Relaxed point defects in Ni2ZnGa (Fm-3m)

Each is one defect in a periodic cell, named by the atoms that it adds and removes. Nearby atoms may have rearranged, and its site needn't be the most stable one. Unless it was free, the lattice is the bulk crystal's, which may come from another functional.

One interstitial H atom (Ga4HNi8Zn4), relaxed in r2SCAN with the lattice free:
17
Lattice="0 0 -5.7552 5.7709 -0.0227 0 0.0227 -5.7709 0" pbc="T T T"
Ni 4.385 -4.312 -4.335
Ni 1.488 -1.415 -4.335
Ni 4.374 -1.427 -4.299
Ni 1.499 -4.301 -4.208
Ga 0.044 -5.757 -2.881
Zn 2.964 -5.766 -2.881
Zn 0.035 -2.836 -2.881
Ga 2.955 -2.845 -2.881
Ni 1.499 -4.301 -1.554
Ni 4.374 -1.427 -1.463
Ni 4.385 -4.312 -1.426
Ni 1.488 -1.415 -1.426
Zn 0.046 -5.755 -0.003
H 1.499 -4.301 -0.003
Zn 2.953 -2.847 -0.003
Ga 5.779 -2.832 -0.003
Ga 2.968 -0.021 -0.003
